Relaxed point defects in NaGaO2 (Pbca)

Each is one defect in a periodic cell, named by the atoms that it adds and removes. Nearby atoms may have rearranged, and its site needn't be the most stable one. Unless it was free, the lattice is the bulk crystal's, which may come from another functional.

One interstitial Ag atom (AgGa32Na32O64), relaxed in r2SCAN with the lattice free:
129
Lattice="10.6333 -0.0268 -0.0216 5.2898 10.6688 -0.019 10.5769 10.6445 14.7388" pbc="T T T"
O 1.937 2.208 0.529
O 7.205 2.281 0.582
Na 12.076 5.979 0.585
O 11.397 8.078 0.646
O 6.11 7.885 0.654
Ga 3.793 2.241 0.863
Ga 9.024 2.32 0.897
Na 6.822 5.634 0.902
Ga 4.276 7.771 0.909
Ga 9.57 7.799 0.906
Na 6.524 10.679 0.892
Na 11.765 10.701 0.914
O 9.16 5.986 1.125
O 3.769 5.991 1.158
O 9.527 11.167 1.24
O 14.919 11.27 1.301
Ag 12.385 3.846 2.028
O 4.253 3.252 2.358
O 9.391 3.268 2.443
O 9.157 8.534 2.543
O 14.475 8.541 2.504
Ga 4.296 5.094 2.698
Ga 9.579 5.097 2.691
Na 6.365 2.344 2.759
Na 6.918 7.876 2.834
Na 12.227 7.888 2.817
Ga 8.996 10.354 2.809
Ga 14.305 10.35 2.789
O 11.346 5.639 3.048
Na 16.409 12.46 2.995
O 6.026 5.644 3.056
O 7.201 10.697 3.11
O 12.54 10.807 3.084
O 14.028 5.404 4.268
O 8.694 5.495 4.263
O 9.885 10.925 4.313
O 15.232 10.907 4.296
Na 8.958 13.185 4.499
Ga 12.234 5.03 4.595
Ga 6.911 5.068 4.571
Na 14.961 7.598 4.574
Na 9.649 7.659 4.614
Ga 11.634 10.412 4.648
Na 14.203 13.217 4.596
Ga 16.963 10.306 4.683
O 12.022 13.916 4.827
O 17.301 13.863 4.798
O 11.778 8.596 4.946
O 6.428 8.534 4.985
O 6.403 5.879 6.148
O 11.705 5.9 6.121
O 12.14 11.314 6.173
O 17.455 11.258 6.177
Na 14.775 5.388 6.445
Na 14.427 10.891 6.441
Ga 16.936 13.035 6.425
Ga 11.612 13.085 6.43
Na 9.433 5.427 6.455
Ga 6.92 7.623 6.505
Ga 12.242 7.652 6.459
Na 9.121 10.93 6.461
O 14.073 7.65 6.729
O 15.103 13.137 6.697
O 9.777 13.186 6.681
O 8.75 7.661 6.758
O 11.416 8.136 8.033
O 12.448 13.638 7.976
O 17.767 13.609 7.964
O 16.729 8.091 8.055
Ga 19.596 13.625 8.249
Ga 9.581 8.238 8.299
Ga 14.891 8.214 8.285
Na 12.088 10.398 8.262
Na 17.393 10.362 8.261
Ga 14.276 13.639 8.269
Na 11.763 15.879 8.306
Na 17.093 15.863 8.28
O 9.052 10.006 8.537
O 14.383 9.99 8.527
O 14.829 15.381 8.612
O 20.136 15.369 8.601
O 14.709 12.698 9.791
O 20.071 12.682 9.755
O 9.174 7.408 9.902
O 14.455 7.384 9.877
Ga 9.563 10.893 10.071
Ga 14.864 10.88 10.071
Na 11.555 13.637 10.115
Na 16.841 13.639 10.112
Ga 19.61 16.234 10.142
Na 12.256 8.156 10.186
Na 17.596 8.161 10.208
Ga 14.308 16.256 10.153
O 11.305 10.361 10.398
O 16.622 10.391 10.393
O 12.531 15.822 10.457
O 17.844 15.776 10.454
O 13.959 10.431 11.615
O 19.299 10.443 11.604
O 15.193 15.693 11.668
O 20.516 15.708 11.662
Ga 12.192 10.903 11.917
Ga 17.542 10.954 11.881
Na 14.224 13.501 11.881
Na 19.624 13.475 11.859
Na 20.213 18.926 11.937
Ga 16.942 16.204 12.005
Ga 22.269 16.212 11.987
Na 14.971 19.008 11.958
O 12.019 12.725 12.175
O 17.43 12.771 12.155
O 17.075 18.023 12.282
O 22.361 18.032 12.323
O 11.637 10.038 13.449
O 17.006 10.131 13.436
O 22.794 15.293 13.51
O 17.415 15.334 13.57
Na 14.749 10.549 13.761
Na 20.045 10.581 13.802
Ga 16.979 13.531 13.775
Ga 22.262 13.522 13.759
Na 14.481 15.637 13.844
Na 19.72 15.68 13.801
Ga 17.499 18.977 13.793
Ga 22.826 19.076 13.768
O 15.142 13.35 14.003
O 20.431 13.421 14.052
O 19.322 18.984 14.093
O 24.644 18.99 14.098
